Relaxed crystal structures

NaPt2Si2 (I4/mmm), relaxed in r2SCAN:
{"group": "I4/mmm", "cell": {"a": 4.093, "c": 10.018}, "sites": [["Na", "2a", 0, 0, 0], ["Pt", "4d", 0, 0.5, 0.25], ["Si", "4e", 0, 0, 0.3816]]}

CaPt2Be2 (I4/mmm), relaxed in r2SCAN:
{"group": "I4/mmm", "cell": {"a": 3.937, "c": 10.098}, "sites": [["Ca", "2a", 0, 0, 0], ["Be", "4d", 0, 0.5, 0.25], ["Pt", "4e", 0, 0, 0.3661]]}

CaPt2Be2 (I4/mmm), relaxed in r2SCAN:
{"group": "I4/mmm", "cell": {"a": 4.022, "c": 9.624}, "sites": [["Ca", "2a", 0, 0, 0], ["Pt", "4d", 0, 0.5, 0.25], ["Be", "4e", 0, 0, 0.3626]]}

BaPt2Be2 (I4/mmm), relaxed in r2SCAN:
{"group": "I4/mmm", "cell": {"a": 4.096, "c": 11.606}, "sites": [["Ba", "2a", 0, 0, 0], ["Pt", "4d", 0, 0.5, 0.25], ["Be", "4e", 0, 0, 0.3286]]}

NaPt2Be2 (I4/mmm), relaxed in LDA:
{"group": "I4/mmm", "cell": {"a": 3.936, "c": 9.377}, "sites": [["Na", "2a", 0, 0, 0], ["Pt", "4d", 0, 0.5, 0.25], ["Be", "4e", 0, 0, 0.3589]]}

YPt2Be2 (I4/mmm), relaxed in LDA:
{"group": "I4/mmm", "cell": {"a": 3.92, "c": 9.366}, "sites": [["Y", "2a", 0, 0, 0], ["Pt", "4d", 0, 0.5, 0.25], ["Be", "4e", 0, 0, 0.376]]}

BaPt2B2 (I4/mmm), relaxed in LDA:
{"group": "I4/mmm", "cell": {"a": 3.774, "c": 11.798}, "sites": [["Ba", "2a", 0, 0, 0], ["Pt", "4d", 0, 0.5, 0.25], ["B", "4e", 0, 0, 0.341]]}

CaPt2Be2 (I4/mmm), relaxed in LDA:
{"group": "I4/mmm", "cell": {"a": 3.954, "c": 9.411}, "sites": [["Ca", "2a", 0, 0, 0], ["Pt", "4d", 0, 0.5, 0.25], ["Be", "4e", 0, 0, 0.3676]]}

LiPt2Be2 (I4/mmm), relaxed in r2SCAN:
{"group": "I4/mmm", "cell": {"a": 3.981, "c": 8.75}, "sites": [["Li", "2a", 0, 0, 0], ["Pt", "4d", 0, 0.5, 0.25], ["Be", "4e", 0, 0, 0.3623]]}

CaPt2Si2 (I4/mmm), relaxed in r2SCAN:
{"group": "I4/mmm", "cell": {"a": 4.217, "c": 10.103}, "sites": [["Ca", "2a", 0, 0, 0], ["Si", "4d", 0, 0.5, 0.25], ["Pt", "4e", 0, 0, 0.3649]]}

NaPt2Si2 (I4/mmm), relaxed in LDA:
{"group": "I4/mmm", "cell": {"a": 4.058, "c": 10.31}, "sites": [["Na", "2a", 0, 0, 0], ["Si", "4d", 0, 0.5, 0.25], ["Pt", "4e", 0, 0, 0.3697]]}

Pt2Be2In (I4/mmm), relaxed in r2SCAN:
{"group": "I4/mmm", "cell": {"a": 3.89, "c": 9.516}, "sites": [["In", "2a", 0, 0, 0], ["Pt", "4d", 0, 0.5, 0.25], ["Be", "4e", 0, 0, 0.3812]]}

Pt2Be2Tl (I4/mmm), relaxed in r2SCAN:
{"group": "I4/mmm", "cell": {"a": 3.926, "c": 10.519}, "sites": [["Tl", "2a", 0, 0, 0], ["Pt", "4d", 0, 0.5, 0.25], ["Be", "4e", 0, 0, 0.359]]}
